Relaxed surfaces of Cs5Y6Se12Li (P321)

Miller indices refer to the conventional cell with roughly a = 7.3 Å, c = 33.1 Å. A slab's termination, or an adsorbate's site, needn't be the most stable one. Unless it was free, the lattice is the bulk crystal's, which may come from another functional.

A (11-20) slab (30 Cs, 6 Li, 72 Se and 36 Y atoms), relaxed in r2SCAN+rVV10 with the first 48 atoms held:
144
Lattice="12.5678 0 0 0 33.2391 0 0 0 28.4775" pbc="T T F"
Se 2.095 2.598 13.027
Se 6.284 2.598 13.027
Se 10.473 2.598 13.027
Cs 2.098 8.326 13.025
Cs 6.28 8.326 13.026
Cs 10.474 8.326 13.031
Se 2.152 14.068 13.01
Se 6.241 14.068 12.986
Se 6.327 19.171 12.986
Se 10.416 19.171 13.01
Cs 2.094 24.913 13.031
Cs 6.288 24.913 13.026
Cs 10.47 24.913 13.025
Se 2.095 30.641 13.027
Se 6.284 30.641 13.027
Se 10.473 30.641 13.027
Se 10.459 14.068 13.085
Se 2.109 19.171 13.085
Y 0 4.163 14.237
Y 4.189 4.163 14.237
Y 8.378 4.163 14.237
Y 0.019 12.491 14.226
Y 8.36 12.491 14.226
Y 4.208 20.748 14.226
Y 12.549 20.748 14.226
Y 0 29.076 14.237
Y 4.19 29.076 14.237
Y 8.379 29.076 14.237
Y 4.189 12.491 14.258
Y 8.379 20.748 14.258
Cs 2.095 0 15.446
Cs 6.284 0 15.446
Cs 10.473 0 15.446
Se 2.095 5.729 15.446
Se 6.284 5.728 15.446
Se 10.473 5.727 15.446
Se 2.095 10.922 15.446
Se 6.284 10.924 15.446
Se 10.473 10.927 15.446
Li 10.473 14.999 15.446
Cs 6.284 16.62 15.446
Li 2.095 18.24 15.446
Se 2.095 22.312 15.446
Se 6.284 22.315 15.446
Se 10.473 22.317 15.446
Se 2.095 27.512 15.446
Se 6.284 27.511 15.446
Se 10.473 27.51 15.446
Cs 2.094 0 7.98
Cs 6.284 0 7.98
Cs 10.474 0 7.98
Li 10.477 14.262 8.105
Li 2.091 18.977 8.105
Cs 6.284 16.62 8.357
Se 12.489 13.649 9.234
Se 8.423 13.66 9.185
Se 0.079 19.59 9.234
Se 4.144 19.579 9.185
Se 0 2.626 9.334
Se 4.189 2.625 9.333
Se 8.379 2.626 9.334
Se 0 30.613 9.334
Se 4.189 30.613 9.334
Se 8.379 30.614 9.333
Se 4.179 14.02 9.529
Se 8.389 19.219 9.529
Y 2.095 3.984 10.677
Y 6.284 3.984 10.677
Y 10.473 3.985 10.678
Y 2.083 12.569 10.706
Y 6.285 12.569 10.697
Y 6.283 20.67 10.697
Y 10.484 20.67 10.706
Y 2.095 29.254 10.678
Y 6.284 29.255 10.677
Y 10.473 29.255 10.677
Y 10.454 12.519 10.817
Y 2.114 20.72 10.817
Cs 0 16.62 11.411
Cs 0 0 11.762
Cs 4.189 0 11.762
Cs 8.379 0 11.762
Se 0 5.654 11.756
Se 4.189 5.652 11.755
Se 8.378 5.655 11.756
Se 4.187 10.926 11.767
Li 4.181 14.995 11.815
Li 8.386 18.244 11.815
Se 8.38 22.313 11.767
Se 0 27.585 11.756
Se 4.19 27.585 11.756
Se 8.379 27.587 11.755
Se 0.007 10.919 11.851
Se 8.351 10.918 11.85
Se 4.217 22.321 11.85
Se 12.561 22.32 11.851
Se 0 2.674 16.722
Se 4.19 2.674 16.722
Se 8.379 2.674 16.723
Cs 0.002 8.329 16.702
Cs 4.187 8.325 16.702
Cs 8.379 8.329 16.703
Se 4.197 13.97 16.71
Se 8.437 14.007 16.678
Se 12.508 14.007 16.667
Se 0.059 19.232 16.667
Se 4.13 19.232 16.678
Se 8.371 19.269 16.71
Cs 4.189 24.91 16.703
Cs 8.381 24.914 16.702
Cs 12.566 24.91 16.702
Se 0 30.565 16.722
Se 4.189 30.565 16.723
Se 8.378 30.566 16.722
Y 2.095 4.344 17.795
Y 6.284 4.344 17.795
Y 10.473 4.344 17.796
Y 6.265 12.325 17.786
Y 10.489 12.289 17.804
Y 2.096 12.357 17.769
Y 2.079 20.95 17.804
Y 6.302 20.914 17.786
Y 10.472 20.882 17.769
Y 2.095 28.895 17.796
Y 6.283 28.895 17.795
Y 10.473 28.895 17.795
Se 0 5.707 19.14
Se 4.189 5.706 19.14
Se 8.379 5.708 19.14
Se 0.022 10.972 19.137
Se 4.18 10.968 19.117
Se 8.367 10.975 19.137
Se 4.201 22.264 19.137
Se 8.388 22.271 19.117
Se 12.546 22.268 19.137
Se 0 27.532 19.14
Se 4.189 27.531 19.14
Se 8.378 27.534 19.14
Cs 2.099 8.334 20.476
Cs 6.278 8.336 20.474
Cs 10.476 8.332 20.477
Cs 2.092 24.907 20.477
Cs 6.289 24.903 20.474
Cs 10.469 24.905 20.476

A (0001) slab (20 Cs, 4 Li, 48 Se and 24 Y atoms), relaxed in r2SCAN+rVV10:
96
Lattice="7.256 0 0 0 12.5678 0 0 0 49.6191" pbc="T T F"
Cs 7.242 0.016 8.324
Li 0.001 8.326 9.921
Li 3.625 2.146 9.992
Se 4.791 0.057 10.72
Se 1.255 2.092 10.735
Se 4.824 4.145 10.746
Se 1.196 6.317 10.738
Se 4.898 8.39 10.727
Se 1.176 10.428 10.713
Y 6.056 2.124 12.339
Y 2.414 4.248 12.299
Y 6.044 6.264 12.284
Y 2.464 8.355 12.279
Y 6.025 10.462 12.322
Y 2.396 12.543 12.336
Se 3.614 2.092 13.874
Se 0.01 4.193 13.887
Se 3.638 6.291 13.883
Se 0.015 8.384 13.868
Se 3.62 10.472 13.873
Se 7.246 12.565 13.877
Cs 4.834 0.002 16.481
Cs 1.211 2.094 16.481
Cs 4.833 4.187 16.477
Cs 1.208 6.294 16.474
Cs 4.848 8.382 16.474
Cs 1.209 10.468 16.478
Se 0 0 19.078
Se 3.628 2.095 19.079
Se 0 4.191 19.077
Se 3.629 6.286 19.076
Se 0 8.38 19.08
Se 3.629 10.473 19.078
Y 2.419 0 20.644
Y 6.047 2.096 20.644
Y 2.419 4.191 20.642
Y 6.047 6.284 20.643
Y 2.42 8.379 20.643
Y 6.047 10.474 20.644
Se 4.837 0.001 22.209
Se 1.21 2.096 22.209
Se 4.837 4.19 22.209
Se 1.21 6.284 22.209
Se 4.838 8.379 22.21
Se 1.21 10.474 22.209
Cs 0 0 24.81
Cs 3.628 2.095 24.81
Cs 0 4.189 24.809
Cs 3.628 6.284 24.809
Cs 0.001 8.378 24.809
Cs 3.629 10.473 24.81
Se 4.838 0 27.41
Se 1.209 2.094 27.41
Se 4.838 4.188 27.411
Se 1.209 6.283 27.41
Se 4.838 8.378 27.41
Se 1.21 10.473 27.41
Y 2.419 -0.001 28.976
Y 6.047 2.093 28.977
Y 2.419 4.188 28.976
Y 6.047 6.284 28.975
Y 2.419 8.378 28.975
Y 6.048 10.473 28.976
Se 3.628 2.093 30.542
Se 0 4.189 30.54
Se 3.628 6.284 30.541
Se 0.001 8.378 30.541
Se 3.628 10.472 30.539
Se 0.001 12.566 30.543
Cs 1.205 2.097 33.142
Cs 4.839 4.189 33.138
Cs 1.206 6.282 33.138
Cs 4.837 8.384 33.141
Cs 1.22 10.47 33.146
Cs 4.836 12.558 33.145
Se 3.638 2.091 35.732
Se 7.242 4.192 35.745
Se 3.618 6.287 35.742
Se 7.248 8.379 35.746
Se 0.01 12.561 35.736
Se 3.643 10.468 35.751
Y 2.416 0.02 37.335
Y 6.042 2.035 37.32
Y 2.428 4.16 37.28
Y 6.024 6.309 37.283
Y 2.397 8.389 37.297
Y 6.092 10.496 37.341
Se 1.196 2.138 38.873
Se 4.883 4.192 38.884
Se 1.163 6.226 38.899
Se 4.804 8.424 38.906
Se 1.27 10.461 38.892
Se 4.824 12.534 38.881
Li 7.253 4.137 39.627
Li 3.629 10.526 39.698
Cs 3.614 6.268 41.295

A (11-21) slab (30 Cs, 6 Li, 72 Se and 36 Y atoms), relaxed in r2SCAN+rVV10 with the first 81 atoms held:
144
Lattice="12.5678 0 0 6.2839 33.4365 0 0 0 30.937" pbc="T T F"
Se 6.241 13.071 12.505
Se 14.719 13.068 12.529
Se 10.459 13.06 12.604
Y 4.189 3.089 12.674
Y 8.378 3.089 12.673
Y 12.568 3.089 12.673
Se 8.379 26.563 12.803
Se 12.568 26.561 12.803
Se 16.757 26.561 12.802
Se 6.327 18.144 13.059
Se 10.416 18.141 13.083
Se 14.676 18.133 13.157
Cs 8.379 32.256 13.424
Cs 12.568 32.256 13.424
Cs 16.757 32.256 13.424
Y 4.189 11.366 13.599
Y 8.36 11.369 13.567
Y 12.586 11.369 13.567
Cs 6.288 23.847 13.721
Cs 10.47 23.847 13.72
Cs 14.662 23.847 13.727
Se 2.095 4.514 14.046
Se 6.284 4.514 14.046
Se 10.473 4.512 14.045
Se 6.284 29.542 14.344
Se 10.473 29.542 14.344
Se 14.662 29.542 14.344
Y 4.208 19.577 14.462
Y 8.379 19.573 14.495
Y 12.549 19.577 14.462
Se 2.095 9.677 14.609
Se 6.284 9.679 14.609
Se 10.473 9.682 14.61
Se 4.189 1.27 14.908
Se 8.379 1.27 14.908
Se 12.568 1.27 14.908
Li 10.473 13.73 15.052
Cs 6.284 15.34 15.227
Li 14.662 16.951 15.403
Y 8.379 27.855 15.377
Y 12.568 27.855 15.377
Y 16.757 27.855 15.377
Cs 4.19 6.964 15.534
Cs 8.382 6.965 15.527
Cs 12.564 6.965 15.528
Se 6.284 21.002 15.845
Se 10.473 21.004 15.846
Se 14.662 20.999 15.845
Se 8.436 12.675 16.136
Se 12.525 12.677 16.112
Se 4.175 12.666 16.21
Y 2.094 2.695 16.28
Y 6.284 2.695 16.28
Y 10.473 2.695 16.28
Se 6.284 26.167 16.409
Se 10.473 26.167 16.409
Se 14.662 26.169 16.409
Se 4.132 17.748 16.69
Se 12.611 17.75 16.666
Se 8.392 17.74 16.764
Cs 6.284 31.862 17.031
Cs 10.473 31.862 17.031
Cs 14.662 31.862 17.031
Y 2.076 10.975 17.173
Y 6.303 10.975 17.173
Y 10.473 10.972 17.205
Cs 8.378 23.453 17.334
Cs 12.572 23.454 17.328
Cs 16.754 23.454 17.327
Se 4.189 4.118 17.652
Se 8.379 4.12 17.652
Se 12.568 4.12 17.652
Se 8.379 29.148 17.951
Se 12.568 29.148 17.951
Se 16.757 29.148 17.951
Y 6.265 19.183 18.069
Y 10.492 19.183 18.069
Y 14.662 19.179 18.101
Se 4.189 9.288 18.216
Se 8.379 9.283 18.216
Se 12.568 9.285 18.216
Li 14.651 18.75 8.116
Se 4.104 19.233 9.282
Se 12.65 18.949 9.429
Se 8.385 18.647 9.63
Cs 6.284 32.686 9.716
Cs 10.473 32.685 9.716
Cs 14.662 32.685 9.716
Se 8.378 29.881 10.721
Se 12.568 29.881 10.721
Se 16.757 29.881 10.721
Y 6.279 19.893 10.924
Y 10.459 19.892 10.953
Y 14.681 19.962 11.085
Se 2.095 1.844 11.236
Se 6.284 1.844 11.236
Se 10.473 1.844 11.236
Cs 12.495 15.733 11.296
Li 4.205 14.11 11.742
Li 8.354 17.35 11.728
Y 6.284 28.362 11.887
Y 10.473 28.363 11.887
Y 14.663 28.362 11.887
Se 8.373 21.414 12.248
Se 12.55 21.416 12.315
Se 4.217 21.417 12.35
Se 2.094 0.945 18.594
Se 6.283 0.945 18.594
Se 10.472 0.945 18.594
Li 4.216 13.178 18.739
Cs 12.383 14.834 18.894
Y 6.284 27.343 18.863
Y 10.473 27.343 18.862
Y 14.663 27.344 18.863
Cs 10.47 6.547 19.174
Cs 2.094 6.552 19.183
Cs 6.286 6.551 19.179
Se 4.182 20.396 19.548
Se 8.381 20.438 19.502
Se 12.571 20.323 19.601
Y 4.188 2.484 19.834
Y 8.378 2.484 19.834
Y 12.567 2.484 19.834
Se 6.228 12.171 19.817
Se 14.7 12.212 19.815
Se 10.473 12.131 19.867
Se 8.379 25.836 20.045
Se 12.568 25.828 20.039
Se 16.756 25.832 20.042
Y 4.2 10.335 20.73
Y 8.372 10.398 20.702
Y 12.54 10.367 20.713
Cs 6.287 23.012 21.006
Cs 10.471 23.01 21.006
Cs 14.662 23.023 21.014
Se 2.094 3.688 21.329
Se 6.282 3.687 21.329
Se 10.472 3.686 21.328
Se 2.078 8.901 21.915
Se 6.293 8.884 21.913
Se 10.458 8.874 21.888
Cs 12.561 6.113 22.948
Cs 4.185 6.109 22.952
Cs 8.378 6.11 22.951

A (21-31) slab (50 Cs, 10 Li, 120 Se and 60 Y atoms), relaxed in r2SCAN+rVV10 with the first 116 atoms held:
240
Lattice="19.1976 0 0 6.8563 33.3239 0 0 0 30.675" pbc="T T F"
Y 13.239 11.84 12.504
Se 4.571 1.914 12.603
Se 19.714 13.412 12.625
Cs 15.538 24.285 12.611
Y 17.37 3.475 12.714
Se 10.97 5.037 12.826
Se 21.94 26.876 12.799
Li 6.856 17.573 12.928
Y 9.142 28.438 12.911
Cs 4.568 7.628 13.009
Se 15.541 29.999 13.022
Se 19.657 18.497 13.054
Y 13.251 20.073 13.128
Se 10.97 10.22 13.196
Se 6.856 21.634 13.218
Cs 21.94 32.59 13.207
Y 17.39 11.783 13.301
Se 8.685 1.858 13.393
Se 4.536 13.358 13.372
Cs 19.654 24.228 13.408
Y 2.285 3.419 13.504
Se 15.084 4.979 13.616
Cs 10.97 15.9 13.602
Se 6.856 26.822 13.589
Y 13.255 28.382 13.701
Cs 8.684 7.571 13.805
Se 4.621 18.448 13.752
Se 19.655 29.943 13.812
Y 17.353 20.019 13.882
Se 15.084 10.166 13.986
Se 10.97 21.581 14.008
Cs 6.856 32.534 13.997
Y 21.479 11.725 14.119
Se 12.798 1.801 14.182
Cs 23.772 24.172 14.192
Y 6.399 3.362 14.294
Se 8.66 13.295 14.264
Li 15.084 14.228 14.276
Se 19.198 4.924 14.405
Se 10.97 26.764 14.379
Se 8.632 18.391 14.547
Y 17.369 28.325 14.49
Cs 12.802 7.515 14.589
Se 23.768 29.886 14.602
Y 21.503 19.962 14.679
Se 19.198 10.105 14.776
Se 15.084 21.526 14.798
Cs 10.97 32.477 14.787
Y 6.383 11.671 14.873
Se 16.912 1.745 14.972
Se 12.858 13.243 14.994
Cs 8.682 24.116 14.98
Y 10.513 3.306 15.083
Se 4.114 4.867 15.195
Se 15.084 26.707 15.168
Li 19.198 17.404 15.297
Y 21.483 28.269 15.28
Cs 16.909 7.459 15.378
Se 12.801 18.328 15.423
Se 8.685 29.83 15.391
Y 6.395 19.903 15.497
Se 4.114 10.05 15.565
Se 19.198 21.465 15.587
Cs 15.084 32.421 15.577
Y 10.533 11.614 15.67
Se 16.878 13.189 15.741
Se 1.828 1.688 15.762
Cs 12.797 24.059 15.777
Y 14.627 3.249 15.873
Se 8.228 4.809 15.985
Cs 4.114 15.731 15.971
Se 19.198 26.652 15.958
Se 16.962 18.278 16.121
Y 6.399 28.212 16.07
Cs 1.828 7.402 16.174
Se 12.798 29.773 16.181
Y 10.497 19.849 16.251
Se 8.228 9.997 16.355
Se 23.311 21.412 16.377
Cs 19.198 32.365 16.366
Y 14.623 11.555 16.488
Se 5.942 1.632 16.551
Se 21.001 13.125 16.633
Li 8.228 14.058 16.646
Cs 16.916 24.003 16.561
Y 18.74 3.193 16.663
Se 23.311 26.594 16.748
Se 12.341 4.755 16.774
Se 20.973 18.222 16.916
Y 10.513 28.156 16.859
Cs 5.946 7.346 16.958
Y 14.647 19.793 17.048
Se 16.912 29.717 16.971
Se 12.341 9.935 17.145
Y 18.724 11.501 17.242
Se 8.228 21.357 17.167
Cs 23.311 32.308 17.156
Se 10.056 1.576 17.341
Cs 21.023 23.947 17.349
Se 6.001 13.073 17.363
Y 3.657 3.137 17.453
Se 8.228 26.538 17.537
Se 16.455 4.698 17.564
Y 14.627 28.099 17.649
Cs 10.053 7.29 17.747
Li 12.341 17.234 17.666
Se 5.945 18.159 17.792
Se 21.026 29.66 17.76
Se 16.455 9.881 17.934
Y 18.736 19.734 17.866
Cs 8.228 32.252 17.946
Y 3.677 11.445 18.039
Se 12.341 21.296 17.956
Se 14.17 1.519 18.131
Se 10.021 13.02 18.11
Cs 5.941 23.89 18.146
Li 20.59 18.643 8.139
Cs 16.142 32.968 8.136
Se 14.118 18.948 8.393
Cs 5.394 16.241 8.982
Se 18.405 19.039 8.985
Se 14.109 30.09 8.964
Cs 20.568 32.913 9.073
Se 7.26 2.406 9.37
Se 3.102 13.484 9.542
Li 9.633 14.081 9.523
Y 12.054 20.393 9.504
Se 22.403 19.177 9.6
Se 18.302 30.238 9.799
Se 9.732 21.758 9.935
Cs 24.656 32.876 9.941
Se 7.411 13.308 10.059
Y 16.039 20.082 10.073
Y 12.075 28.603 10.098
Se 11.425 2.143 10.176
Se 9.764 27.207 10.359
Y 20.263 11.834 10.477
Li 13.703 17.677 10.52
Cs 7.467 24.484 10.523
Y 16.048 28.805 10.619
Se 22.395 30.122 10.603
Cs 9.534 32.808 10.632
Y 5.217 3.737 10.685
Se 7.217 18.63 10.749
Se 17.97 10.409 10.76
Se 11.399 13.15 10.834
Se 15.537 2.264 10.911
Cs 17.761 15.985 10.944
Y 20.096 20.168 10.94
Se 13.874 21.813 10.917
Y 5.104 12.074 11.035
Cs 15.378 8.102 11.085
Y 9.165 3.429 11.214
Se 2.908 5.052 11.16
Se 13.875 26.98 11.262
Se 11.495 18.567 11.435
Y 20.104 28.708 11.429
Cs 13.744 32.749 11.401
Se 7.259 30.144 11.492
Y 4.999 20.065 11.603
Se 17.823 21.718 11.635
Cs 11.48 24.365 11.601
Se 2.9 10.276 11.654
Se 19.569 2.002 11.838
Cs 19.807 7.584 11.901
Y 9.103 11.952 11.923
Li 21.935 14.386 11.873
Se 17.852 27.009 11.936
Y 13.198 3.368 12.008
Se 15.468 13.407 11.96
Se 7.012 5.146 12.096
Se 15.503 18.441 12.24
Y 9.101 20.156 12.198
Y 24.206 28.677 12.223
Se 11.458 30.148 12.266
Se 6.85 10.292 12.38
Se 21.968 21.693 12.447
Cs 17.829 32.652 12.367
Se 1.377 4.742 18.321
Se 12.307 26.385 18.29
Y 18.761 27.863 18.339
Y 7.83 3.081 18.39
Cs 16.176 15.586 18.391
Se 9.954 18.014 18.369
Cs 14.15 7.204 18.637
Y 22.924 19.814 18.564
Se 25.114 29.521 18.619
Se 20.515 9.753 18.672
Se 16.514 21.198 18.726
Y 7.781 11.214 18.757
Se 18.286 1.517 18.942
Y 11.934 3.213 18.97
Se 14.127 12.856 19.004
Li 20.553 13.906 19.001
Cs 12.295 32.184 18.964
Se 5.459 4.675 19.148
Se 16.511 26.387 19.059
Y 22.862 27.826 19.133
Cs 10.012 23.781 19.171
Se 13.937 18.123 19.317
Y 7.725 19.732 19.321
Se 9.895 29.554 19.293
Se 5.511 9.748 19.455
Y 11.873 11.204 19.517
Se 3.039 1.389 19.615
Cs 18.231 7.167 19.566
Se 18.183 12.99 19.627
Se 20.583 21.001 19.596
Y 16.025 3.108 19.749
Se 9.69 4.589 19.92
Y 11.636 19.483 19.875
Cs 14.226 23.749 19.937
Y 7.721 27.729 19.941
Se 20.568 26.415 19.955
Cs 16.298 32.086 20.045
Se 14.008 29.322 20.195
Y 15.915 11.105 20.324
Se 5.505 21.101 20.338
Se 9.603 9.784 20.363
Y 0.886 3.142 20.535
Se 2.937 12.763 20.481
Y 11.693 27.934 20.46
Se 7.182 1.459 20.633
Cs 3.104 7.127 20.6
Cs 18.31 23.661 20.626
Se 5.468 26.286 20.745
Se 13.724 4.382 20.788
Y 19.896 11.285 20.849
Y 4.83 2.805 21.046
Cs 7.307 7.165 21.13
Se 13.684 9.677 21.141
Se 9.611 20.776 21.189
Cs 22.402 23.607 21.481
Se 17.78 4.282 21.56
Se 9.661 26.44 21.591
Cs 11.46 6.968 21.921
Se 17.84 9.865 21.998
Se 2.821 4.058 22.366
Cs 7.601 23.556 22.417
Cs 15.844 6.93 22.875

A (11-23) slab (30 Cs, 6 Li, 72 Se and 36 Y atoms), relaxed in r2SCAN+rVV10 with the first 56 atoms held:
144
Lattice="12.5678 0 0 6.2839 34.9757 0 0 0 28.5531" pbc="T T F"
Y 6.284 25.751 12.46
Y 10.473 25.751 12.46
Y 14.662 25.751 12.461
Li 10.473 10.867 12.677
Se 8.379 23.888 13.123
Se 12.568 23.887 13.123
Se 16.757 23.887 13.123
Se 4.189 0.926 13.239
Se 8.379 0.928 13.24
Se 12.568 0.928 13.24
Cs 6.284 12.407 13.181
Y 4.208 16.71 13.306
Y 8.379 16.7 13.337
Y 12.549 16.71 13.306
Se 8.379 32.552 13.415
Se 12.568 32.552 13.415
Se 16.757 32.552 13.415
Se 8.436 9.611 13.521
Se 12.525 9.619 13.498
Cs 6.288 21.042 13.462
Cs 10.47 21.042 13.461
Cs 14.662 21.04 13.467
Se 4.175 9.588 13.591
Li 14.662 13.947 13.686
Y 2.076 7.735 14.185
Y 6.303 7.735 14.185
Y 10.473 7.725 14.216
Se 4.189 5.869 14.858
Se 8.379 5.864 14.856
Se 12.568 5.866 14.857
Cs 8.379 29.331 14.905
Cs 12.568 29.331 14.905
Cs 16.757 29.331 14.905
Se 6.284 17.82 14.954
Se 10.473 17.822 14.954
Se 14.662 17.817 14.953
Se 4.132 14.461 15.109
Se 12.611 14.469 15.086
Y 6.284 33.663 15.051
Y 10.473 33.663 15.052
Y 14.662 33.663 15.051
Cs 2.098 3.021 15.195
Cs 6.28 3.021 15.196
Cs 10.474 3.019 15.202
Se 8.392 14.438 15.18
Se 6.284 26.485 15.246
Se 10.473 26.485 15.246
Se 14.662 26.485 15.246
Y 8.379 24.622 15.909
Y 12.568 24.622 15.908
Y 16.757 24.622 15.908
Li 4.189 9.738 16.125
Cs 12.568 11.278 16.629
Se 6.284 22.758 16.57
Se 10.473 22.758 16.57
Se 14.662 22.759 16.571
Se 12.661 16.895 8.242
Se 8.329 16.65 8.363
Li 4.216 11.372 8.956
Cs 12.576 13.398 9.39
Se 2.155 10.38 9.723
Se 6.211 10.479 9.929
Y 10.514 17.515 9.875
Se 6.283 33.987 9.958
Se 10.473 33.988 9.958
Se 14.663 33.986 9.958
Y 6.577 17.739 10.095
Y 14.381 17.663 10.119
Se 10.469 10.638 10.187
Li 8.373 14.922 10.206
Y 8.366 8.934 10.863
Y 12.575 8.921 10.855
Y 4.177 8.843 10.958
Cs 6.284 30.524 10.964
Cs 10.473 30.524 10.964
Cs 14.662 30.523 10.964
Se 4.187 18.807 11.123
Se 10.471 6.99 11.304
Se 2.074 6.948 11.403
Se 6.291 6.957 11.382
Se 8.504 18.945 11.495
Se 12.474 18.933 11.51
Cs 4.187 4.166 11.578
Cs 8.393 4.187 11.556
Cs 12.541 4.18 11.558
Y 8.378 34.598 11.61
Y 12.568 34.598 11.61
Y 16.757 34.598 11.611
Se 10.427 15.433 11.685
Se 6.323 15.549 11.665
Se 14.676 15.473 11.71
Se 8.378 27.438 11.657
Se 12.568 27.438 11.658
Se 16.757 27.437 11.657
Li 8.846 12.551 16.744
Se 8.379 34.876 16.655
Se 12.568 34.876 16.656
Se 16.757 34.874 16.656
Y 6.324 15.759 16.773
Y 14.618 15.772 16.766
Se 6.229 8.474 16.93
Cs 8.409 19.908 16.899
Cs 12.537 19.891 16.914
Se 6.284 31.367 16.885
Se 10.473 31.367 16.886
Se 14.662 31.367 16.885
Se 10.481 8.399 16.951
Se 2.166 8.451 16.956
Y 10.48 15.494 17.004
Cs 4.19 19.86 17.016
Y 4.208 6.44 17.532
Y 8.394 6.517 17.52
Y 12.544 6.479 17.525
Se 2.085 4.825 18.368
Se 6.314 4.828 18.372
Se 10.465 4.819 18.356
Se 10.372 13.217 18.372
Se 4.192 16.548 18.419
Se 8.282 16.803 18.386
Se 12.651 16.763 18.418
Y 8.379 32.773 18.45
Y 12.568 32.773 18.45
Y 16.757 32.772 18.45
Cs 6.284 28.052 18.557
Cs 10.473 28.052 18.557
Cs 14.662 28.052 18.557
Se 8.379 25.25 18.792
Se 12.567 25.25 18.792
Se 16.757 25.25 18.789
Cs 4.193 1.836 19.15
Cs 12.567 1.836 19.149
Cs 8.383 1.836 19.15
Y 6.288 23.288 19.244
Y 10.473 23.28 19.242
Y 14.658 23.288 19.244
Se 4.189 21.612 20.108
Se 8.376 21.596 20.081
Se 12.569 21.595 20.083
Se 6.284 33.377 20.103
Se 10.473 33.379 20.102
Se 14.663 33.375 20.103
Cs 10.465 18.611 20.547
Cs 6.269 18.652 20.59
Cs 14.676 18.653 20.593

A (11-21) slab (30 Cs, 6 Li, 72 Se and 36 Y atoms), relaxed in r2SCAN+rVV10 with the first 66 atoms held:
144
Lattice="12.5678 0 0 6.2839 33.4365 0 0 0 29.6744" pbc="T T F"
Cs 6.288 23.847 12.459
Cs 10.47 23.847 12.458
Cs 14.662 23.847 12.464
Se 2.095 4.514 12.783
Se 6.284 4.514 12.783
Se 10.473 4.512 12.783
Se 6.284 29.542 13.082
Se 10.473 29.542 13.082
Se 14.662 29.542 13.082
Y 4.208 19.577 13.2
Y 8.379 19.573 13.232
Y 12.549 19.577 13.2
Se 2.095 9.677 13.347
Se 6.284 9.679 13.347
Se 10.473 9.682 13.347
Se 4.189 1.27 13.646
Se 8.379 1.27 13.646
Se 12.568 1.27 13.646
Li 10.473 13.73 13.789
Cs 6.284 15.34 13.965
Li 14.662 16.951 14.141
Y 8.379 27.855 14.114
Y 12.568 27.855 14.114
Y 16.757 27.855 14.114
Cs 4.19 6.964 14.271
Cs 8.382 6.965 14.265
Cs 12.564 6.965 14.265
Se 6.284 21.002 14.583
Se 10.473 21.004 14.583
Se 14.662 20.999 14.582
Se 12.525 12.677 14.849
Se 4.175 12.666 14.948
Se 8.436 12.675 14.873
Y 2.094 2.695 15.017
Y 6.284 2.695 15.017
Y 10.473 2.695 15.018
Se 6.284 26.167 15.147
Se 10.473 26.167 15.147
Se 14.662 26.169 15.147
Se 4.132 17.748 15.427
Se 12.611 17.75 15.403
Se 8.392 17.74 15.501
Cs 6.284 31.862 15.768
Cs 10.473 31.862 15.768
Cs 14.662 31.862 15.768
Y 2.076 10.975 15.911
Y 6.303 10.975 15.911
Y 10.473 10.972 15.943
Cs 8.378 23.453 16.071
Cs 12.572 23.454 16.065
Cs 16.754 23.454 16.065
Se 4.189 4.118 16.389
Se 8.379 4.12 16.39
Se 12.568 4.12 16.39
Se 8.379 29.148 16.688
Se 12.568 29.148 16.688
Se 16.757 29.148 16.688
Y 6.265 19.183 16.806
Y 10.492 19.183 16.806
Y 14.662 19.179 16.839
Se 4.189 9.288 16.954
Se 8.379 9.283 16.953
Se 12.568 9.285 16.953
Se 2.095 0.877 17.252
Se 6.284 0.877 17.252
Se 10.473 0.877 17.252
Se 12.662 18.717 8.202
Se 8.329 18.5 8.372
Cs 6.284 32.713 8.392
Cs 10.473 32.713 8.392
Cs 14.662 32.713 8.392
Se 8.379 29.927 9.418
Se 12.567 29.926 9.418
Se 16.757 29.926 9.417
Y 10.515 19.652 9.678
Y 14.379 19.846 9.89
Y 6.578 19.918 9.85
Se 2.095 1.76 10.019
Se 6.284 1.76 10.019
Se 10.473 1.76 10.019
Li 4.221 13.486 10.069
Cs 12.577 15.509 10.062
Li 8.374 17.173 10.53
Se 4.186 21.172 10.621
Y 6.284 28.425 10.597
Y 10.473 28.423 10.598
Y 14.662 28.424 10.598
Se 14.721 12.673 11.002
Se 8.508 21.39 10.968
Se 12.471 21.38 10.986
Se 6.228 12.809 11.182
Se 10.47 12.984 11.4
Y 4.189 2.956 11.502
Y 8.379 2.955 11.502
Y 12.568 2.956 11.502
Se 8.374 26.63 11.475
Se 12.571 26.63 11.476
Se 16.758 26.625 11.477
Se 6.328 18.096 11.835
Se 10.427 17.992 11.879
Se 14.674 18.029 11.895
Cs 8.379 32.27 12.122
Cs 12.568 32.27 12.122
Cs 16.757 32.27 12.121
Y 8.369 11.445 12.42
Y 12.578 11.433 12.415
Y 4.184 11.399 12.511
Li 8.952 16.199 17.355
Li 4.209 13.159 17.516
Y 6.288 27.342 17.61
Y 10.473 27.334 17.612
Y 14.657 27.342 17.61
Cs 12.65 14.938 17.791
Cs 2.094 6.542 17.91
Cs 6.289 6.542 17.912
Cs 10.473 6.54 17.907
Se 12.68 20.647 18.093
Se 8.244 20.653 18.056
Se 4.19 20.355 18.275
Y 4.19 2.427 18.529
Y 8.379 2.427 18.528
Y 12.569 2.427 18.528
Se 6.242 12.179 18.539
Se 10.494 12.14 18.571
Se 14.739 12.16 18.569
Se 10.444 17.289 18.747
Se 8.375 25.842 18.78
Se 12.569 25.839 18.778
Se 16.756 25.833 18.764
Y 8.403 10.411 19.435
Y 12.547 10.371 19.448
Y 4.215 10.31 19.477
Cs 10.458 22.892 19.745
Cs 6.266 23.008 19.796
Cs 14.675 23.022 19.8
Se 2.096 3.621 20.021
Se 6.285 3.621 20.021
Se 10.474 3.62 20.019
Se 2.088 8.864 20.633
Se 6.325 8.87 20.636
Se 10.472 8.864 20.611
Cs 12.567 6.074 21.649
Cs 4.197 6.068 21.653
Cs 8.389 6.074 21.651
